Relaxed point defects in RaSrTa2O7 (Immm)

Each is one defect in a periodic cell, named by the atoms that it adds and removes. Nearby atoms may have rearranged, and its site needn't be the most stable one. Unless it was free, the lattice is the bulk crystal's, which may come from another functional.

O in place of one Ta atom (O57Ra8Sr8Ta15, charge -3), loosely relaxed in r2SCAN:
88
Lattice="7.9971 7.8783 0 7.9971 -7.8783 0 1.9993 -3.9391 -10.3533" pbc="T T T"
O 9.985 -6.324 -10.303
Sr 3.901 -3.785 -10.252
Sr 16.067 -3.839 -10.257
Sr 8.03 -0.021 -10.324
Sr 8.039 -8.019 -10.199
Sr 11.959 -7.988 -10.196
O 6.07 -3.986 -8.756
O 13.899 -3.991 -8.751
O 9.993 3.812 -8.754
O 9.999 -4.015 -8.733
O 8.052 -2.069 -8.586
O 15.747 -2.063 -8.632
O 4.234 -2.027 -8.596
O 11.99 -5.979 -8.464
O 11.932 -2.056 -8.54
O 7.981 1.998 -8.479
O 12.008 1.969 -8.526
O 8.005 -5.964 -8.433
Ta 5.992 -5.906 -8.291
Ta 13.993 -5.906 -8.282
Ta 9.993 -1.976 -8.271
Ta 13.961 -1.994 -8.269
Ta 10.002 2.04 -8.299
Ta 9.999 -5.893 -8.199
Ta 6.019 -1.998 -8.249
O 9.974 -0.053 -8.161
O 6.112 -0.014 -8.084
O 13.908 -0.014 -8.093
O 9.951 -9.294 -7.644
O 10.015 -7.802 -7.55
O 5.952 -5.563 -6.449
O 14 -5.553 -6.441
O 10.023 -5.438 -6.383
O 6.055 -2.333 -6.398
O 9.99 -2.31 -6.426
O 13.944 -2.329 -6.411
O 10.017 2.253 -6.42
O 2.078 -1.968 -6.333
Ra 8.072 4.03 -5.679
Ra 3.954 -3.865 -5.575
Ra 7.979 -3.941 -5.402
Ra 12.019 -3.918 -5.378
Ra 6.003 0.008 -4.941
Ra 10.006 0.026 -4.884
Ra 13.986 0.005 -4.93
Ra 10.006 -7.748 -4.691
O 7.907 -6.254 -4.005
O 12.015 1.645 -3.965
O 7.977 1.656 -3.992
O 4.039 -1.652 -3.908
O 15.972 -1.699 -3.941
O 8.003 -1.594 -3.912
O 11.98 -1.614 -3.898
O 4.107 1.641 -3.942
O 8.019 -3.929 -2.456
O 3.934 -3.951 -2.29
O 11.992 -3.945 -2.311
O 8.036 3.911 -2.246
Ta 7.977 -5.897 -2.099
Ta 4.001 -1.975 -2.061
Ta 7.996 -1.999 -2.085
Ta 7.995 1.945 -2.133
Ta 4.013 1.962 -2.076
Ta 11.988 1.96 -2.105
Ta 7.993 5.906 -2.084
O 10.016 -5.993 -2.039
Ta 11.999 -1.965 -2.05
O 9.983 1.841 -2.014
O 5.97 -5.919 -1.904
O 6.008 -1.987 -1.868
O 9.99 -1.951 -1.85
O 13.993 -1.992 -1.881
O 1.999 -1.939 -1.886
O 6.021 1.914 -1.923
O 7.981 -7.895 -1.68
O 3.998 -0.017 -1.627
O 7.982 -0.036 -1.636
O 12.023 -0.014 -1.618
O 8.038 -5.528 -0.237
O 8.033 2.192 -0.062
O 4.078 2.27 -0.081
O 11.844 2.254 -0.077
O 4.042 -2.317 -0.005
O 11.984 -2.318 -0.003
Sr 6.013 -0.02 -0.014
Sr 9.977 0.024 -0.025
Sr 9.966 3.938 0
O 7.982 5.553 -0.037

O in place of one Ta atom (O57Ra8Sr8Ta15, charge -5), relaxed in r2SCAN:
88
Lattice="7.9971 7.8783 0 7.9971 -7.8783 0 1.9993 -3.9391 -10.3533" pbc="T T T"
Sr 3.896 -3.752 -10.275
Sr 16.104 -3.708 -10.277
Sr 8.148 -7.98 -10.025
Sr 11.828 -8.011 -10.042
O 6.046 -3.943 -8.798
O 10.005 -3.907 -8.836
O 13.944 -3.947 -8.801
O 9.996 3.803 -8.815
O 11.955 -1.98 -8.675
O 8.047 -2.009 -8.609
O 7.96 1.995 -8.558
O 8.009 -5.824 -8.519
O 11.989 -5.839 -8.501
O 4.181 -2.035 -8.485
O 12.023 1.991 -8.526
Ta 6.005 -5.873 -8.353
O 15.812 -2.034 -8.441
Ta 13.984 -5.875 -8.342
Ta 6.006 -1.972 -8.281
Ta 10.007 -1.978 -8.329
Ta 13.986 -1.973 -8.28
Ta 9.994 2.038 -8.333
Ta 10.006 -5.89 -8.223
O 9.984 -0.037 -8.199
O 13.966 0.02 -8.154
O 9.989 -7.721 -8.15
O 6.043 0.017 -8.137
O 6.063 -5.573 -6.503
O 13.915 -5.579 -6.495
O 10.039 -2.31 -6.477
O 9.984 2.213 -6.467
O 10.021 -5.485 -6.398
O 6.145 -2.279 -6.436
O 13.798 -2.272 -6.44
O 2.002 -2.437 -6.086
Ra 4.02 -3.906 -5.612
Ra 7.958 3.992 -5.616
Ra 8.018 -3.937 -5.44
Ra 11.984 -3.944 -5.368
Ra 9.994 -8.002 -4.976
Ra 6.052 0.045 -4.979
Ra 13.944 0.068 -4.974
Ra 9.997 -0.001 -4.927
O 2.002 -2.799 -4.62
O 8.009 -6.303 -4.067
O 7.993 -1.585 -3.976
O 4.026 1.593 -3.959
O 8.017 1.645 -4.006
O 11.94 1.629 -3.981
O 12.023 -1.608 -3.922
O 15.715 -1.562 -3.915
O 4.224 -1.516 -3.904
O 8.003 -3.924 -2.522
O 12.058 -3.937 -2.365
O 3.981 -3.922 -2.327
O 7.964 3.948 -2.341
Ta 8.004 -5.889 -2.185
Ta 8.003 1.989 -2.152
O 5.986 -5.966 -2.083
Ta 7.992 -1.979 -2.122
Ta 4.01 -1.947 -2.116
Ta 12 -1.949 -2.07
Ta 3.992 1.963 -2.11
Ta 12.011 1.997 -2.132
Ta 7.983 5.943 -2.115
O 10.01 -5.918 -1.999
O 9.998 -1.925 -1.981
O 6.005 1.913 -1.967
O 2 -1.915 -1.947
O 6.02 -1.942 -1.877
O 9.995 1.947 -1.931
O 13.972 -1.943 -1.772
O 8.016 -7.873 -1.67
O 8.007 0.009 -1.71
O 3.975 0.008 -1.599
O 12 0.008 -1.637
O 7.953 -5.574 -0.289
O 8.037 -2.247 -0.091
Sr 6.032 0.001 -0.054
Sr 9.969 -0.016 -0.062
O 4.023 2.293 -0.082
O 7.979 2.274 -0.119
O 12.03 2.281 -0.094
O 8.023 5.523 -0.071
O 4.049 -2.294 -0.041
O 11.874 -2.322 -0.035
Sr 6.006 3.946 -0.015
Sr 10.006 3.941 -0.042

O in place of one Ta atom (O57Ra8Sr8Ta15, charge +2, atomic moments summing to 0.8 μB), loosely relaxed in r2SCAN:
88
Lattice="7.9971 7.8783 0 7.9971 -7.8783 0 1.9993 -3.9391 -10.3533" pbc="T T T"
O 9.941 -6.099 -10.35
Sr 11.907 -7.687 -10.324
O 14.039 -6.177 -10.347
O 5.969 -6.09 -10.345
Sr 7.973 -4.005 -10.348
O 5.885 -1.707 -10.265
O 10.021 -1.671 -10.343
O 13.947 -1.713 -10.338
O 9.984 1.782 -10.333
O 9.995 -9.507 -10.075
O 4.642 -1.902 -9.447
O 10.001 3.66 -8.998
O 9.509 -9.798 -8.851
O 16.13 -1.962 -8.91
O 9.994 -3.858 -8.766
O 14.115 -3.913 -8.689
O 6.013 -3.917 -8.573
O 7.996 -5.855 -8.451
O 12.04 -5.734 -8.51
O 8.01 -1.964 -8.455
O 12.02 -2.01 -8.387
O 7.992 1.889 -8.392
O 12.023 1.891 -8.398
Ta 13.899 -1.981 -8.292
Ta 6.016 -5.907 -8.218
Ta 10.001 -5.906 -8.217
Ta 13.993 -5.897 -8.228
Ta 10.007 -2.018 -8.242
O 10.02 -0.037 -8.18
O 14.118 -0.028 -8.171
Ta 10.002 1.893 -8.167
Ta 6.152 -1.971 -8.099
O 10.211 -7.703 -8
O 5.952 -0.019 -8.029
O 14.12 -2.271 -6.469
O 6.018 -5.639 -6.378
O 13.963 -5.581 -6.399
O 9.998 -5.447 -6.401
O 2.121 -2.476 -6.356
O 9.984 -2.263 -6.405
O 10 2.266 -6.356
O 5.939 -2.279 -6.309
Ra 8.018 -3.949 -5.454
Ra 11.999 -3.912 -5.484
Ra 8.001 3.91 -5.468
Ra 4.028 -4.024 -5.366
Ra 10.024 -7.946 -5.232
Ra 13.969 -0.044 -4.909
Ra 5.971 0.022 -4.832
Ra 9.963 -0.006 -4.781
O 8.015 -6.232 -3.981
O 11.916 -6.222 -3.975
O 16.033 -1.621 -3.978
O 7.965 -1.692 -3.909
O 11.975 -1.662 -3.925
O 3.928 -1.642 -3.945
O 12.02 1.604 -3.885
O 7.913 1.692 -3.874
Ta 7.981 -5.962 -2.197
O 11.955 -3.955 -2.199
O 4.015 -3.941 -2.193
Ta 3.919 1.938 -2.177
O 7.944 3.974 -2.159
Ta 7.992 5.935 -2.17
O 7.968 -3.976 -2.081
Ta 3.963 -1.955 -2.124
Ta 7.96 -1.956 -2.067
Ta 11.974 -1.976 -2.092
Ta 11.986 1.939 -2.062
Ta 7.962 1.971 -2.033
O 1.973 -1.987 -1.884
O 5.963 -1.926 -1.912
O 9.971 -1.921 -1.88
O 13.992 -1.927 -1.938
O 9.971 1.954 -1.905
O 6.023 -5.959 -1.831
O 9.942 -5.914 -1.802
O 5.891 1.969 -1.757
O 7.999 -7.858 -1.651
O 3.965 0.019 -1.673
O 7.956 0.013 -1.658
O 11.965 -0.011 -1.632
Sr 5.921 -3.834 -0.059
Sr 2.017 -0.173 -0.003
Sr 13.968 -0.143 -0.043
Sr 9.981 -0.008 -0.014
Sr 6.02 3.987 -0.012
Sr 9.993 3.968 -0.022

O in place of one Ta atom (O57Ra8Sr8Ta15, charge -2, atomic moments summing to 0.9 μB), loosely relaxed in r2SCAN:
88
Lattice="7.9971 7.8783 0 7.9971 -7.8783 0 1.9993 -3.9391 -10.3533" pbc="T T T"
O 6.116 -6.217 -10.351
Sr 11.881 -7.882 -10.299
O 14.009 -6.237 -10.333
Sr 16.078 -3.805 -10.255
O 5.867 -1.706 -10.294
Sr 8.139 -8.017 -9.955
O 9.993 -3.876 -8.798
O 10.026 3.764 -8.84
O 13.883 -3.963 -8.698
O 5.858 -3.927 -8.708
O 3.915 -1.904 -8.553
O 11.973 -1.923 -8.561
O 12.009 1.858 -8.56
O 11.972 -5.915 -8.527
O 7.968 -2.059 -8.466
O 7.954 -5.683 -8.378
O 7.959 2.024 -8.413
Ta 5.989 -5.898 -8.262
Ta 13.985 -5.895 -8.267
O 15.859 -2.162 -8.324
Ta 10.074 -1.972 -8.288
Ta 10.029 2.008 -8.3
Ta 10.001 -5.865 -8.206
Ta 6.102 -1.994 -8.245
Ta 14.035 -1.992 -8.195
O 5.981 -0.028 -8.067
O 9.863 -0.036 -8.125
O 14.07 0.002 -8.102
O 9.785 -7.669 -8.009
O 2.662 -2.042 -7.913
O 2.735 -2.141 -6.605
O 5.922 -5.609 -6.41
O 13.958 -5.584 -6.414
O 10.074 -5.431 -6.383
O 5.948 -2.332 -6.412
O 10.041 -2.309 -6.444
O 10.099 2.329 -6.433
O 13.886 -2.297 -6.347
Ra 8.065 3.973 -5.717
Ra 8.006 -3.944 -5.479
Ra 12.006 -3.922 -5.32
Ra 4.086 -4.056 -5.246
Ra 9.985 -7.797 -5.011
Ra 9.976 0.018 -4.968
Ra 5.962 -0.027 -4.869
Ra 13.988 -0.013 -4.788
O 8.013 -6.257 -4.057
O 16.099 -1.722 -3.984
O 8.031 -1.594 -3.962
O 7.971 1.692 -3.968
O 3.879 -1.642 -3.902
O 11.905 -1.618 -3.873
O 11.916 1.541 -3.878
O 4.01 1.603 -3.912
O 7.994 -3.917 -2.448
O 3.94 -3.957 -2.281
O 7.981 3.927 -2.269
Ta 7.968 -5.886 -2.15
O 12.003 -3.956 -2.22
Ta 3.982 -1.974 -2.056
Ta 7.971 -1.976 -2.117
Ta 3.967 1.94 -2.078
Ta 7.981 1.966 -2.109
Ta 7.998 5.909 -2.107
O 5.966 -5.968 -2.04
O 9.995 -5.947 -1.988
Ta 11.979 -1.955 -2.036
O 5.978 -1.902 -2.028
O 13.985 -1.949 -1.962
Ta 11.99 1.942 -2.034
O 1.989 -1.956 -1.786
O 9.972 -1.973 -1.818
O 5.968 1.927 -1.849
O 9.97 1.929 -1.846
O 7.969 -7.899 -1.736
O 7.98 0.005 -1.685
O 3.976 -0.007 -1.594
O 11.994 -0.021 -1.553
O 7.97 -5.595 -0.259
O 7.937 5.543 -0.054
O 7.889 -2.226 -0.046
Sr 6.008 -0.073 -0.015
Sr 9.959 -0.004 -0.011
Sr 1.902 0.109 -0.014
O 12.044 2.239 -0.008
O 7.951 2.271 -0.031
Sr 6.003 3.937 -0.009
Sr 10.003 3.933 -0.029

O in place of one Ta atom (O57Ra8Sr8Ta15, charge -4, atomic moments summing to 0.9 μB), loosely relaxed in r2SCAN:
88
Lattice="7.9971 7.8783 0 7.9971 -7.8783 0 1.9993 -3.9391 -10.3533" pbc="T T T"
Sr 3.892 -3.758 -10.282
Sr 16.103 -3.729 -10.278
Sr 8.153 -7.996 -10.023
Sr 11.833 -8.008 -10.027
O 6.039 -3.953 -8.795
O 13.95 -3.957 -8.793
O 9.999 -3.895 -8.84
O 9.994 3.805 -8.802
O 8.037 -2.003 -8.598
O 11.959 -1.982 -8.644
O 8.004 -5.828 -8.52
O 11.991 -5.834 -8.502
O 4.166 -2.046 -8.469
O 7.963 1.993 -8.529
O 12.022 1.99 -8.506
Ta 6.008 -5.887 -8.353
O 15.824 -2.047 -8.435
Ta 13.979 -5.887 -8.341
Ta 5.99 -1.988 -8.268
Ta 10.004 -1.972 -8.324
Ta 13.997 -1.986 -8.273
Ta 9.997 2.039 -8.324
Ta 10.003 -5.879 -8.242
O 9.984 -0.027 -8.201
O 9.99 -7.706 -8.132
O 6.026 0.006 -8.129
O 13.976 0.009 -8.146
O 6.057 -5.58 -6.496
O 13.922 -5.585 -6.485
O 10.035 -2.292 -6.471
O 10.022 -5.449 -6.413
O 6.107 -2.316 -6.424
O 13.845 -2.311 -6.43
O 9.988 2.251 -6.448
O 2.007 -2.313 -6.131
Ra 4.071 -4.018 -5.59
Ra 7.914 3.883 -5.619
Ra 8.029 -3.912 -5.444
Ra 11.979 -3.919 -5.377
Ra 6.03 0.007 -4.962
Ra 13.973 0.022 -4.96
Ra 10.006 -7.761 -4.933
Ra 9.999 0 -4.913
O 1.998 -2.537 -4.769
O 7.977 -6.274 -4.074
O 7.995 -1.584 -3.971
O 15.795 -1.643 -3.954
O 4.057 1.617 -3.965
O 7.992 1.647 -4.008
O 11.971 1.624 -3.981
O 4.16 -1.603 -3.94
O 12.019 -1.608 -3.921
O 8.01 -3.92 -2.503
O 12.037 -3.937 -2.353
O 3.956 -3.936 -2.338
O 7.989 3.938 -2.348
Ta 7.997 -5.88 -2.178
O 5.987 -5.949 -2.053
O 10.009 -5.949 -2.052
Ta 4.011 -1.958 -2.116
Ta 7.995 -1.978 -2.117
Ta 11.998 -1.953 -2.07
Ta 3.995 1.971 -2.103
Ta 8.001 1.98 -2.143
Ta 12.012 1.983 -2.12
Ta 7.986 5.933 -2.117
O 1.998 -1.937 -1.965
O 9.998 -1.915 -1.969
O 6.012 -1.945 -1.896
O 6.002 1.926 -1.947
O 9.995 1.925 -1.947
O 13.978 -1.955 -1.807
O 8.004 -7.881 -1.708
O 7.995 0.008 -1.706
O 3.979 -0.003 -1.635
O 12.012 0.003 -1.632
O 7.982 -5.591 -0.286
O 8.027 -2.242 -0.085
Sr 6.022 0.002 -0.052
Sr 9.972 -0.007 -0.057
O 3.998 2.274 -0.084
O 7.989 2.278 -0.117
O 12.021 2.271 -0.088
O 8.021 5.541 -0.072
O 4.035 -2.302 -0.044
O 11.898 -2.323 -0.031
Sr 6.005 3.94 -0.002
Sr 10.002 3.935 -0.034

Ra in place of one O atom (O55Ra9Sr8Ta16, charge +2), loosely relaxed in r2SCAN:
88
Lattice="7.9971 7.8783 0 7.9971 -7.8783 0 1.9993 -3.9391 -10.3533" pbc="T T T"
O 5.959 -3.931 -8.739
O 14.004 -3.94 -8.741
O 9.974 -3.94 -8.631
O 8.03 -1.921 -8.565
O 15.966 -1.946 -8.569
O 11.998 1.973 -8.574
O 10.059 3.95 -8.637
O 7.962 -5.853 -8.454
O 11.985 -5.911 -8.53
O 11.989 -1.979 -8.503
O 10.017 -7.881 -8.415
Ta 6.088 -2.055 -8.356
O 5.995 -0.005 -8.351
O 8.027 2.045 -8.432
Ta 9.899 -9.918 -8.337
Ta 5.962 -5.942 -8.29
Ta 9.937 -5.894 -8.324
Ta 14.056 -5.9 -8.345
Ta 10.021 -1.985 -8.269
Ta 13.953 -1.993 -8.309
Ta 10.031 1.944 -8.271
O 10.017 -0.001 -8.207
O 13.982 -0.003 -8.133
Ra 4.008 -0.025 -6.563
O 5.92 -5.575 -6.472
O 13.979 -2.324 -6.472
O 5.863 -2.152 -6.505
O 2.119 -2.092 -6.478
O 5.926 2.106 -6.469
O 10.04 -5.823 -6.443
O 10.008 -2.26 -6.431
O 10.069 2.257 -6.438
Ra 7.99 -3.968 -5.647
Ra 7.997 3.905 -5.64
Ra 11.988 -3.946 -5.472
Ra 3.985 -3.964 -5.398
Ra 13.988 -0.028 -4.976
Ra 10.011 0.004 -4.887
Ra 9.741 -7.856 -4.232
Ra 6.258 0 -4.224
O 3.986 -1.602 -3.96
O 4.03 1.61 -3.967
O 7.817 -6.061 -3.934
O 8.116 -1.853 -3.949
O 15.889 -1.836 -3.949
O 11.987 -1.645 -3.948
O 12.05 1.615 -3.916
O 8.113 1.828 -3.934
O 3.992 -3.949 -2.273
O 11.977 -3.946 -2.241
Ta 7.942 -5.902 -2.075
Ta 3.998 -1.988 -2.116
Ta 8.049 -2.011 -2.087
Ta 11.997 -1.962 -2.112
Ta 12.006 1.941 -2.081
Ta 4.004 1.964 -2.122
Ta 8.061 1.983 -2.063
Ta 7.946 5.872 -2.088
O 9.981 -5.994 -2.043
O 8.012 -3.954 -1.997
O 6.009 -1.939 -1.997
O 8.014 3.931 -2.032
O 13.976 -1.971 -1.898
O 1.985 -1.925 -1.94
O 6.01 1.924 -1.932
O 10.022 1.919 -1.884
O 7.99 -7.895 -1.81
O 5.99 -5.922 -1.768
O 10.011 -1.942 -1.836
O 7.976 -0.008 -1.825
O 4.016 -0.013 -1.701
O 12.004 -0.008 -1.644
Sr 10.009 -3.954 -0.051
Sr 1.977 0.004 -0.078
Sr 6.029 -0.048 -0.072
O 3.911 2.161 -0.062
O 8.131 -5.827 -0.017
Sr 5.988 -3.936 -0.017
O 4.036 -2.237 -0.047
O 12.053 -2.205 -0.036
O 7.92 -2.067 -0.033
Sr 14.008 -0.064 -0.044
Sr 9.978 -0.021 -0.013
O 8.027 2.115 -0.014
O 11.95 2.261 -0.012
Sr 6.002 3.914 -0.027
Sr 9.988 3.943 -0.038
O 7.943 5.746 -0.004

Ra in place of one O atom (O55Ra9Sr8Ta16, charge +4), loosely relaxed in r2SCAN:
88
Lattice="7.9971 7.8783 0 7.9971 -7.8783 0 1.9993 -3.9391 -10.3533" pbc="T T T"
Sr 12.05 -3.952 -10.352
O 10 -6.293 -10.343
O 14.037 -5.987 -10.328
O 14.094 -1.953 -10.338
O 5.848 -1.95 -10.321
O 10.046 -1.665 -10.323
O 9.983 -3.959 -8.727
O 9.984 3.96 -8.712
Ta 10.05 -9.848 -8.65
O 6.045 -3.967 -8.551
O 8.015 -5.99 -8.518
O 12.024 -5.836 -8.46
O 14.057 -3.954 -8.528
O 7.985 -1.963 -8.539
O 8.008 1.93 -8.485
O 11.998 -2.061 -8.433
O 16.112 -1.977 -8.36
O 14.028 -0.032 -8.45
O 11.987 2.026 -8.446
Ta 5.948 -5.897 -8.33
Ta 10.054 -5.867 -8.343
O 3.963 -2.119 -8.284
Ta 9.949 -1.957 -8.291
Ta 13.915 -2.025 -8.29
O 5.937 -0.026 -8.298
Ta 9.969 1.961 -8.281
Ta 14.029 -5.935 -8.235
Ta 6.014 -1.985 -8.236
O 10.111 -7.971 -8.121
O 10.044 0.006 -8.103
Ra 7.977 -7.846 -6.529
O 9.927 -5.772 -6.464
O 9.939 -2.303 -6.464
O 9.937 2.368 -6.457
O 6.066 -5.887 -6.444
O 6.073 -2.229 -6.399
O 14.078 -2.046 -6.417
O 6.056 2.165 -6.39
Ra 4.1 -4.065 -5.693
Ra 11.985 -3.958 -5.7
Ra 8.012 -3.906 -5.454
Ra 7.912 3.833 -5.382
Ra 9.98 0.001 -4.96
Ra 6.02 -0.036 -4.783
Ra 10.32 -7.751 -4.226
Ra 13.704 -0.093 -4.238
O 7.979 -6.309 -4.041
O 4.007 -1.923 -3.992
O 16.095 -1.63 -3.977
O 12.171 -5.958 -3.89
O 11.82 -1.916 -3.917
O 8.059 -1.627 -3.903
O 8.006 1.613 -3.87
O 11.89 1.824 -3.923
O 7.986 -3.964 -2.314
Ta 7.996 -5.921 -2.239
O 7.994 3.926 -2.231
Ta 4.034 -2.021 -2.125
Ta 8.011 -1.971 -2.084
Ta 11.935 -2.016 -2.064
Ta 11.952 1.966 -2.066
Ta 8.015 5.893 -2.121
O 6.017 -5.978 -1.954
O 10 -5.979 -2.031
O 13.996 -1.928 -1.995
Ta 8.013 1.929 -2.035
Ta 4.075 1.995 -2.03
O 4.023 -3.963 -1.941
O 12.021 -3.952 -1.862
O 6.011 -1.958 -1.898
O 2.02 -1.941 -1.933
O 4.006 -0.022 -1.903
O 9.985 -1.985 -1.785
O 12.009 -0.027 -1.844
O 10.003 1.94 -1.798
O 8.008 -7.87 -1.693
O 6.022 1.926 -1.742
O 8.006 -0.026 -1.572
O 8.077 -5.588 -0.09
Sr 5.917 -3.909 -0.098
Sr 2.084 -0.063 -0.077
Sr 13.919 -0.087 -0.052
Sr 10.105 -3.885 -0.006
O 3.976 -2.04 -0.032
Sr 5.954 -0.045 -0.001
Sr 6.014 3.959 -0.017
Sr 9.997 3.951 -0.015
O 8.005 5.672 -0.022

Ra in place of one O atom (O55Ra9Sr8Ta16, charge +3, atomic moments summing to 0.4 μB), loosely relaxed in r2SCAN:
88
Lattice="7.9971 7.8783 0 7.9971 -7.8783 0 1.9993 -3.9391 -10.3533" pbc="T T T"
O 10.022 -1.828 -10.351
O 10.213 -9.768 -10.338
O 13.951 -1.67 -10.346
O 5.953 -3.925 -8.74
O 13.988 -3.94 -8.732
O 9.988 -3.94 -8.616
O 15.96 -2.011 -8.556
O 11.996 1.961 -8.564
O 10.055 3.953 -8.633
O 7.97 -5.858 -8.454
O 11.986 -5.915 -8.536
O 8.032 -2.001 -8.55
O 11.988 -1.995 -8.49
Ta 9.836 -9.891 -8.358
O 10.049 -7.901 -8.432
Ta 14.046 -5.876 -8.356
Ta 6.149 -2.02 -8.381
O 5.95 -0.027 -8.374
O 8.017 2.036 -8.427
Ta 5.962 -5.922 -8.294
Ta 9.943 -5.876 -8.33
Ta 10.05 -1.968 -8.26
Ta 13.931 -1.971 -8.303
Ta 10.028 1.958 -8.272
O 9.99 -0.005 -8.207
O 13.999 -0.002 -8.123
Ra 4.007 -0.029 -6.558
O 10.043 -5.839 -6.45
O 5.926 -5.572 -6.473
O 13.981 -2.325 -6.474
O 2.139 -2.081 -6.51
O 5.846 -2.136 -6.537
O 5.927 2.089 -6.478
O 10.009 -2.256 -6.429
O 10.064 2.254 -6.437
Ra 7.99 -3.977 -5.648
Ra 7.998 3.894 -5.64
Ra 11.989 -3.948 -5.467
Ra 3.987 -3.964 -5.406
Ra 13.971 -0.026 -4.975
Ra 10.029 0.011 -4.871
Ra 9.735 -7.857 -4.247
Ra 6.261 -0.002 -4.237
O 8.118 -1.867 -3.951
O 15.889 -1.844 -3.951
O 3.984 -1.604 -3.964
O 11.99 -1.649 -3.954
O 4.033 1.606 -3.972
O 7.809 -6.05 -3.919
O 12.063 1.625 -3.904
O 8.109 1.839 -3.922
O 4.002 -3.948 -2.255
O 11.977 -3.948 -2.229
O 9.98 -5.994 -2.059
Ta 7.944 -5.902 -2.07
Ta 3.997 -1.985 -2.124
Ta 8.05 -2.013 -2.092
Ta 11.999 -1.957 -2.122
Ta 12.01 1.939 -2.074
Ta 3.995 1.961 -2.131
Ta 8.062 1.986 -2.055
Ta 7.943 5.871 -2.093
O 8.007 -3.956 -1.97
O 6.01 -1.939 -1.998
O 8.01 3.931 -2.009
O 13.976 -1.971 -1.902
O 1.983 -1.925 -1.939
O 6.001 1.928 -1.906
O 10.024 1.923 -1.87
O 7.99 -7.895 -1.808
O 10.011 -1.945 -1.839
O 7.979 -0.009 -1.833
O 6.001 -5.927 -1.723
O 4.016 -0.011 -1.705
O 12.003 -0.008 -1.639
Sr 10.009 -3.911 -0.083
Sr 6.036 -0.063 -0.081
Sr 1.98 -0.016 -0.081
Sr 6.018 3.935 -0.059
Sr 9.988 3.957 -0.054
Sr 5.969 -3.906 -0.048
O 4.032 -2.228 -0.044
O 12.057 -2.206 -0.035
O 7.924 -2.063 -0.03
Sr 14.001 -0.09 -0.049
Sr 9.974 -0.017 -0.023
O 3.859 2.162 -0.043
O 7.94 5.752 -0.001

Sr in place of one O atom (O55Ra8Sr9Ta16, charge +2), loosely relaxed in r2SCAN:
88
Lattice="7.9971 7.8783 0 7.9971 -7.8783 0 1.9993 -3.9391 -10.3533" pbc="T T T"
O 13.971 -1.697 -10.347
O 9.925 1.839 -10.34
O 5.956 -3.921 -8.681
O 14.015 -3.942 -8.707
O 9.96 -3.945 -8.6
O 11.998 1.972 -8.56
O 10.067 3.962 -8.575
O 11.987 -5.904 -8.544
O 11.989 -1.982 -8.496
O 8.004 -1.895 -8.514
O 15.991 -1.924 -8.514
O 10.084 -7.874 -8.437
O 7.971 -5.869 -8.408
O 5.926 0.004 -8.355
O 8.017 2.033 -8.391
Ta 9.946 -9.893 -8.331
Ta 5.962 -5.946 -8.273
Ta 9.95 -5.9 -8.325
Ta 14.041 -5.904 -8.34
Ta 6.043 -2.03 -8.345
Ta 10.014 -1.981 -8.263
Ta 13.959 -1.987 -8.291
Ta 10.031 1.941 -8.263
O 10.026 0 -8.204
O 13.971 -0.004 -8.109
Sr 3.998 -0.014 -6.771
O 13.979 -2.327 -6.453
O 2.246 -1.957 -6.477
O 5.756 -2.027 -6.491
O 5.855 2.026 -6.458
O 10.123 -5.908 -6.443
O 5.923 -5.578 -6.449
O 10.006 -2.26 -6.422
O 10.061 2.246 -6.422
Ra 7.997 -3.974 -5.661
Ra 7.992 3.887 -5.666
Ra 11.981 -3.969 -5.47
Ra 3.978 -3.934 -5.417
Ra 10.018 -0.001 -4.86
Ra 13.973 -0.031 -4.935
Ra 9.823 -7.868 -4.359
Ra 6.189 -0.015 -4.377
O 7.859 -6.068 -3.958
O 8.088 -1.853 -3.962
O 15.938 -1.861 -3.959
O 4.031 1.6 -3.968
O 11.984 -1.655 -3.946
O 3.981 -1.616 -3.946
O 12.039 1.631 -3.916
O 8.077 1.828 -3.943
O 11.982 -3.951 -2.229
O 3.998 -3.948 -2.227
Ta 7.959 -5.91 -2.097
Ta 3.999 -1.983 -2.106
Ta 8.035 -2.005 -2.1
Ta 11.997 -1.963 -2.111
Ta 12.005 1.938 -2.083
Ta 4.003 1.952 -2.122
Ta 8.04 1.97 -2.075
Ta 7.961 5.873 -2.099
O 9.985 -5.987 -2.035
O 8.004 -3.955 -2.007
O 6.006 -1.933 -1.992
O 8.002 3.927 -1.993
O 13.984 -1.961 -1.918
O 1.987 -1.94 -1.906
O 6.005 1.92 -1.924
O 10.012 1.925 -1.878
O 7.995 -7.9 -1.827
O 5.996 -5.936 -1.8
O 10.005 -1.947 -1.842
O 7.984 -0.01 -1.825
O 4.005 -0.016 -1.686
O 12 -0.008 -1.64
Sr 10.008 -3.961 -0.068
Sr 1.973 0.007 -0.067
Sr 6.021 -0.047 -0.065
O 3.924 2.158 -0.055
O 8.11 -5.839 -0.023
Sr 5.997 -3.948 -0.03
O 4.054 -2.221 -0.017
O 12.066 -2.2 -0.03
O 7.909 -2.064 -0.031
Sr 14.017 -0.059 -0.04
Sr 9.976 -0.017 -0.013
O 8.007 2.091 0.001
Sr 6.004 3.914 -0.035
Sr 9.989 3.936 -0.035
